Relaxed surfaces of Te12PbBi4Y3 (R3m)

Miller indices refer to the conventional cell with roughly a = 8.7 Å, c = 31.1 Å. A slab's termination, or an adsorbate's site, needn't be the most stable one. Unless it was free, the lattice is the bulk crystal's, which may come from another functional.

A (0001) slab (4 Bi, 1 Pb, 12 Te and 3 Y atoms), relaxed in RPBE with the first 4 atoms held:
20
Lattice="8.7464 0 0 -4.3732 7.5746 0 0 0 22.8768" pbc="T T F"
Te 2.188 1.263 11.27
Te 6.558 1.263 11.27
Te 0 5.05 11.291
Te 4.373 5.048 11.27
Te -2.096 3.84 7.543
Te 2.096 3.84 7.543
Te 0 7.47 7.543
Te 0 0 7.624
Bi 4.373 2.525 9.019
Y 0 2.495 9.346
Y -2.213 6.327 9.346
Y 2.213 6.327 9.346
Pb 0 0 13.403
Bi -2.159 3.803 13.586
Bi 2.159 3.803 13.586
Bi 0 7.543 13.586
Te 4.373 2.525 15.287
Te 0 2.566 15.301
Te -2.151 6.291 15.301
Te 2.151 6.291 15.301

A (0001) slab with CO added as an adsorbate (4 Bi, 1 C, 1 O, 1 Pb, 12 Te and 3 Y atoms), relaxed in RPBE with the first 12 atoms held:
22
Lattice="8.7464 0 0 -4.3732 7.5746 0 0 0 22.8768" pbc="T T F"
Te -2.096 3.84 6.293
Te 2.096 3.84 6.293
Te 0 7.47 6.293
Te 0 0 6.374
Bi 4.373 2.525 7.769
Y 0 2.495 8.096
Y -2.213 6.327 8.096
Y 2.213 6.327 8.096
Te 2.188 1.263 10.02
Te 6.558 1.263 10.02
Te 0 5.05 10.041
Te 4.373 5.048 10.02
Pb 0 0 12.148
Bi -2.161 3.802 12.343
Bi 2.161 3.803 12.343
Bi 0 7.545 12.344
Te 4.373 2.524 14.042
Te 0 2.563 14.051
Te -2.153 6.292 14.052
Te 2.153 6.292 14.052
O 2.212 3.74 18.259
C 1.164 3.661 18.701

A (0001) slab with CO2H added as an adsorbate (4 Bi, 1 C, 1 H, 2 O, 1 Pb, 12 Te and 3 Y atoms), relaxed in RPBE with the first 12 atoms held:
24
Lattice="8.7464 0 0 -4.3732 7.5746 0 0 0 22.8768" pbc="T T F"
Te 4.373 2.525 6.34
Te 0 2.566 6.326
Te -2.151 6.291 6.326
Te 2.151 6.291 6.326
Bi -2.159 3.803 8.041
Bi 2.159 3.803 8.041
Bi 0 7.543 8.041
Pb 0 0 8.224
Te 0 5.05 10.336
Te 2.188 1.263 10.357
Te 6.558 1.263 10.357
Te 4.373 5.048 10.357
Y -0.051 2.435 12.249
Y -2.213 6.322 12.247
Y 2.228 6.387 12.216
Bi 4.632 2.395 12.522
Te 2.187 3.801 13.943
Te 4.367 7.554 13.996
Te -2.027 3.837 14.092
Te 0.031 7.422 14.071
H 3.13 5.739 15.835
C 2.022 4.204 16.199
O 2.723 5.266 16.598
O 1.383 3.476 16.896

A (0001) slab with CO2H added as an adsorbate (4 Bi, 1 C, 1 H, 2 O, 1 Pb, 12 Te and 3 Y atoms), relaxed in RPBE with the first 12 atoms held:
24
Lattice="8.7464 0 0 -4.3732 7.5746 0 0 0 22.8768" pbc="T T F"
Te -2.096 3.84 6.293
Te 2.096 3.84 6.293
Te 0 7.47 6.293
Te 0 0 6.374
Bi 4.373 2.525 7.769
Y 0 2.495 8.096
Y -2.213 6.327 8.096
Y 2.213 6.327 8.096
Te 2.188 1.263 10.02
Te 6.558 1.263 10.02
Te 0 5.05 10.041
Te 4.373 5.048 10.02
Pb 8.667 0.072 11.908
Bi -2.145 3.728 12.283
Bi 2.156 3.787 12.271
Bi 0.069 7.563 12.295
Te -0.005 2.537 13.991
Te 4.38 2.52 13.999
Te 2.168 6.303 14.013
Te -2.179 6.326 14.075
H 0.293 5.872 15.707
C -1.567 5.584 16.166
O -0.279 5.628 16.485
O -2.46 5.236 16.884
